Relaxed structures: P63mc ZnO(10-10) on I41/amd YVO4(110)

2 cells of ZnO(10-10) on 1 of YVO4(110), with [1-213] along [1-1-1]; the film is strained by −2.8% and −3.4% in the plane and +3.6% along its normal. The learned potential PET-MAD placed the film on the substrate, for up to three pairs of terminations. DFT then relaxed up to 6 Å on each side of the interface, with the rest of the substrate held and the rest of the film rigid, and the same atoms of each slab alone.

The strained slab of P63mc ZnO(10-10) alone (32 O and 32 Zn atoms), relaxed in r2SCAN+rVV10:
64
Lattice="5.9249 0 0 -2.5927 5.3275 0 0 0 34.56" pbc="T T F"
O 1.936 2.439 6.6
O -2.326 5.104 6.599
Zn 3.466 1.483 6.938
Zn -0.795 4.148 6.938
Zn 0.663 1.383 7.547
Zn 2.329 4.045 7.547
O -0.985 2.414 7.691
O 0.68 5.077 7.691
O 1.127 1.087 9.492
O 2.794 3.751 9.493
Zn 2.783 0.051 9.58
Zn 4.449 2.715 9.58
Zn 5.772 0.034 10.521
Zn 1.513 2.698 10.522
O 4.103 1.079 10.563
O -0.156 3.742 10.564
Zn 3.626 1.37 12.419
O 1.96 2.417 12.41
Zn -0.633 4.033 12.419
O -2.299 5.081 12.41
Zn 0.665 1.371 13.439
O -1.002 2.414 13.447
Zn 2.331 4.035 13.439
O 0.664 5.078 13.447
Zn 2.793 0.038 15.32
O 1.127 1.085 15.311
Zn 4.459 2.701 15.32
O 2.793 3.749 15.311
Zn 5.757 0.039 16.34
O 4.089 1.083 16.348
Zn 1.498 2.703 16.34
O -0.169 3.746 16.348
Zn 3.626 1.37 18.221
O 1.96 2.417 18.212
Zn -0.633 4.033 18.221
O -2.299 5.081 18.212
Zn 0.665 1.371 19.241
O -1.002 2.414 19.249
Zn 2.331 4.035 19.241
O 0.664 5.078 19.249
Zn 2.793 0.038 21.122
O 1.127 1.085 21.113
Zn 4.459 2.701 21.122
O 2.793 3.749 21.113
Zn 5.757 0.039 22.142
Zn 1.498 2.703 22.142
O 4.089 1.083 22.15
O -0.169 3.746 22.15
Zn 3.645 1.364 24.039
O 1.977 2.411 23.997
Zn -0.614 4.028 24.039
O -2.282 5.075 23.997
Zn 0.657 1.382 24.981
Zn 2.323 4.046 24.981
O -0.999 2.417 25.067
O 0.667 5.081 25.067
O 1.146 1.081 26.87
O 2.812 3.744 26.87
Zn 2.794 0.049 27.014
Zn 4.46 2.713 27.014
Zn 5.596 0.151 27.623
Zn 1.337 2.814 27.623
O 4.065 1.107 27.961
O -0.194 3.77 27.961
